Relaxed point defects in W2C (Pbcn)

Each is one defect in a periodic cell, named by the atoms that it adds and removes. Nearby atoms may have rearranged, and its site needn't be the most stable one. Unless it was free, the lattice is the bulk crystal's, which may come from another functional.

Ga in place of one W atom (C16GaW31), relaxed in r2SCAN:
48
Lattice="-4.7155 6.0794 5.2075 -4.7155 6.0794 -5.2075 -4.7155 -6.0794 -5.2075" pbc="T T T"
W -8.246 -0.77 -7.367
W -8.222 2.339 -7.371
C -7.079 0.758 -6.521
C -9.426 3.805 -6.485
W -5.882 5.299 -5.657
W -5.915 -3.762 -5.586
W -5.864 -0.744 -5.636
W -10.638 2.302 -5.629
W -5.911 2.293 -5.638
W -10.598 5.337 -5.639
W -8.28 0.756 -4.791
W -8.202 3.783 -4.77
C -4.689 -3.745 -3.88
C -7.061 -0.726 -3.912
C -9.431 2.303 -3.907
C -4.714 2.302 -3.898
C -11.783 5.348 -3.898
C -7.051 5.359 -3.899
W -5.917 -2.274 -3.003
W -5.857 0.745 -3.028
W -10.634 3.775 -3.023
W -5.91 3.8 -3.025
W -10.552 6.784 -3.014
W -5.833 6.845 -3.023
W -8.269 -0.725 -2.19
W -3.554 -0.731 -2.177
W -8.191 2.326 -2.21
W -3.498 2.292 -2.177
W -8.284 5.348 -2.175
W -8.214 8.372 -2.18
C -7.09 0.763 -1.296
C -2.326 0.757 -1.284
C -9.416 3.779 -1.299
C -4.724 3.762 -1.291
C -7.045 6.826 -1.317
C -9.405 9.852 -1.313
W -5.932 2.281 -0.435
W -5.856 5.329 -0.429
Ga -8.479 0.588 0.353
W -3.555 0.752 0.426
W -8.234 3.823 0.441
W -3.493 3.795 0.428
W -8.263 6.84 0.432
W -8.198 9.851 0.429
C -4.723 2.285 1.302
C -7.056 5.352 1.314
W -5.913 3.784 2.175
W -5.854 6.833 2.185

Ga in place of one C atom (C15GaW32), relaxed in r2SCAN:
48
Lattice="-4.7155 6.0794 5.2075 -4.7155 6.0794 -5.2075 -4.7155 -6.0794 -5.2075" pbc="T T T"
W -8.26 -0.749 -7.381
W -8.087 2.341 -7.179
C -7.02 0.701 -6.482
C -9.42 3.795 -6.451
W -6.05 -3.738 -5.837
W -5.862 -0.777 -5.614
W -10.635 2.284 -5.608
W -5.88 2.28 -5.619
W -5.876 5.331 -5.634
W -10.527 5.376 -5.605
W -8.278 0.741 -4.774
W -8.229 3.791 -4.74
Ga -4.711 -3.662 -3.904
C -7.09 -0.735 -3.911
C -9.426 2.286 -3.904
C -4.71 2.307 -3.904
C -11.764 5.345 -3.895
C -7.088 5.344 -3.912
W -10.623 3.791 -3.068
W -5.859 0.737 -3.04
W -5.93 3.772 -3.027
W -10.557 6.826 -3.014
W -5.869 6.659 -2.927
W -6.126 -2.185 -2.778
W -3.558 -0.777 -2.193
W -8.326 -0.715 -2.174
W -8.217 2.284 -2.2
W -3.541 2.279 -2.188
W -8.325 5.377 -2.203
W -8.224 8.383 -2.156
C -9.431 3.795 -1.357
C -2.4 0.701 -1.325
C -7.041 0.755 -1.323
C -4.699 3.794 -1.322
C -7.095 6.834 -1.277
C -9.437 9.874 -1.278
W -5.912 2.303 -0.443
W -5.811 5.363 -0.427
W -8.011 3.893 0.179
W -8.267 0.581 0.328
W -3.579 0.746 0.414
W -3.504 3.789 0.406
W -8.277 6.817 0.44
W -8.207 9.852 0.427
C -4.71 2.307 1.304
C -7.046 5.344 1.311
W -5.916 3.789 2.202
W -5.858 6.821 2.173
